Relaxed surfaces of PdAu3Re4N8 (P63/mmc)

Miller indices refer to the conventional cell with roughly a = 5.7 Å, c = 13.1 Å. A slab's termination, or an adsorbate's site, needn't be the most stable one. Unless it was free, the lattice is the bulk crystal's, which may come from another functional.

A (0001) slab with N14Re8 beyond the crystal's formula (Au12N46Pd4Re24), relaxed in r2SCAN:
86
Lattice="5.7029 0 0 0 9.8778 0 0 0 30.1166" pbc="T T F"
N 1.422 2.47 7.336
N 4.275 2.467 7.344
N 2.871 9.838 7.346
N 5.681 9.839 7.343
N 2.862 4.984 7.363
N 5.686 4.983 7.367
N 1.425 7.408 7.37
Re 1.421 0.817 8.49
Re 4.277 0.807 8.519
Re 2.849 3.292 8.491
Re 5.7 3.289 8.486
Re 4.27 5.75 8.481
Re 0.005 8.248 8.484
Re 2.841 8.244 8.482
Re 1.425 5.78 8.55
N 1.42 2.466 9.729
N 4.277 2.469 9.734
N 5.689 4.937 9.749
N 4.272 7.412 9.675
N 2.844 9.864 9.744
N 2.856 4.94 9.76
N 1.424 7.43 9.759
N 0.004 9.867 9.756
Au 4.274 7.408 11.746
Au 1.422 2.468 11.773
Au 4.274 2.469 11.776
Pd 2.853 4.939 11.779
Au 5.696 4.939 11.783
Au 1.423 7.412 11.789
Au 2.849 9.874 11.783
Pd 5.702 9.871 11.78
N 2.849 0.001 13.843
N 1.424 2.468 13.841
N 4.272 2.467 13.842
N 2.849 4.938 13.83
N 5.699 4.94 13.844
N 1.421 7.407 13.846
N 4.276 7.406 13.835
N 5.699 9.877 13.83
Re 2.848 1.646 15.058
Re 5.7 1.64 15.058
Re 1.428 4.118 15.058
Re 4.269 4.117 15.058
Re 2.851 6.579 15.058
Re 5.697 6.585 15.058
Re 1.417 9.058 15.058
Re 4.28 9.053 15.058
N 2.849 0.001 16.273
N 1.424 2.468 16.276
N 4.272 2.467 16.275
N 2.849 4.938 16.287
N 5.699 4.94 16.273
N 1.421 7.407 16.271
N 4.276 7.406 16.281
N 5.699 9.877 16.287
Au 1.422 2.468 18.344
Au 4.274 2.469 18.341
Pd 2.853 4.939 18.338
Au 5.696 4.939 18.334
Au 1.423 7.412 18.327
Au 2.849 9.874 18.334
Pd 5.702 9.871 18.336
Au 4.274 7.408 18.371
N 1.42 2.466 20.387
N 4.277 2.469 20.382
N 2.856 4.94 20.357
N 5.689 4.937 20.368
N 1.424 7.43 20.357
N 4.272 7.412 20.442
N 0.004 9.867 20.361
N 2.844 9.864 20.372
Re 1.421 0.817 21.627
Re 4.277 0.807 21.598
Re 2.849 3.292 21.626
Re 5.7 3.289 21.631
Re 1.425 5.78 21.566
Re 4.27 5.75 21.635
Re 0.005 8.248 21.633
Re 2.841 8.244 21.635
N 5.686 4.983 22.75
N 1.425 7.408 22.747
N 1.422 2.47 22.781
N 4.275 2.467 22.773
N 2.862 4.984 22.754
N 2.871 9.838 22.77
N 5.681 9.839 22.773

A (0001) slab with N6Re4 beyond the crystal's formula (Au6N22Pd2Re12), relaxed in r2SCAN:
42
Lattice="5.7029 0 0 -2.8515 4.9389 0 0 0 30.1166" pbc="T T F"
N 1.433 2.474 7.362
N 4.27 2.474 7.362
N 2.851 4.929 7.357
Re 1.411 0.825 8.476
Re 4.292 0.825 8.476
Re 0 3.277 8.475
Re 2.851 3.294 8.558
N 0 4.934 9.665
N 0 0.016 9.765
N -1.409 2.459 9.753
N 1.409 2.459 9.753
Au 0 4.935 11.743
Pd 0 0.006 11.786
Au -1.423 2.465 11.788
Au 1.423 2.465 11.788
N 1.428 2.464 13.845
N 4.275 2.464 13.845
N 0 4.937 13.835
N 2.851 4.935 13.831
Re 0 1.635 15.058
Re 2.851 1.639 15.058
Re -1.429 4.116 15.058
Re 1.429 4.116 15.058
N 1.428 2.464 16.272
N 4.275 2.464 16.272
N 0 4.937 16.282
N 2.851 4.935 16.286
Pd 0 0.006 18.331
Au -1.423 2.465 18.329
Au 1.423 2.465 18.329
Au 0 4.935 18.374
N 0 0.016 20.351
N -1.409 2.459 20.363
N 1.409 2.459 20.363
N 0 4.934 20.451
Re 1.411 0.825 21.641
Re 4.292 0.825 21.641
Re 0 3.277 21.642
Re 2.851 3.294 21.558
N 1.433 2.474 22.755
N 4.27 2.474 22.755
N 2.851 4.929 22.76

A (0001) slab with N8Re4 beyond the crystal's formula (Au6N24Pd2Re12), relaxed in r2SCAN:
44
Lattice="5.7029 0 0 -2.8515 4.9389 0 0 0 30.1166" pbc="T T F"
N 0 0 7.345
N -1.425 2.47 7.35
N 1.425 2.47 7.35
N 0 4.938 7.35
Re 1.423 0.822 8.496
Re 4.28 0.822 8.496
Re 0 3.293 8.491
Re 2.851 3.295 8.496
N 0 0 9.748
N -1.423 2.471 9.738
N 1.423 2.471 9.738
N 0 4.935 9.738
Pd 0 0 11.774
Au 2.851 0 11.777
Au -1.425 2.47 11.777
Au 1.425 2.47 11.777
N 0 0 13.829
N 2.851 0.002 13.842
N 1.427 2.468 13.842
N 4.276 2.468 13.842
Re 0 1.64 15.058
Re 2.851 1.646 15.058
Re -1.431 4.119 15.058
Re 1.431 4.119 15.058
N 0 0 16.288
N 2.851 0.002 16.275
N 1.427 2.468 16.275
N 4.276 2.468 16.275
Pd 0 0 18.342
Au 2.851 0 18.339
Au -1.425 2.47 18.339
Au 1.425 2.47 18.339
N 0 0 20.368
N -1.423 2.471 20.379
N 1.423 2.471 20.379
N 0 4.935 20.379
Re 1.423 0.822 21.62
Re 4.28 0.822 21.62
Re 0 3.293 21.626
Re 2.851 3.295 21.62
N 0 0 22.771
N -1.425 2.47 22.767
N 1.425 2.47 22.767
N 0 4.938 22.767
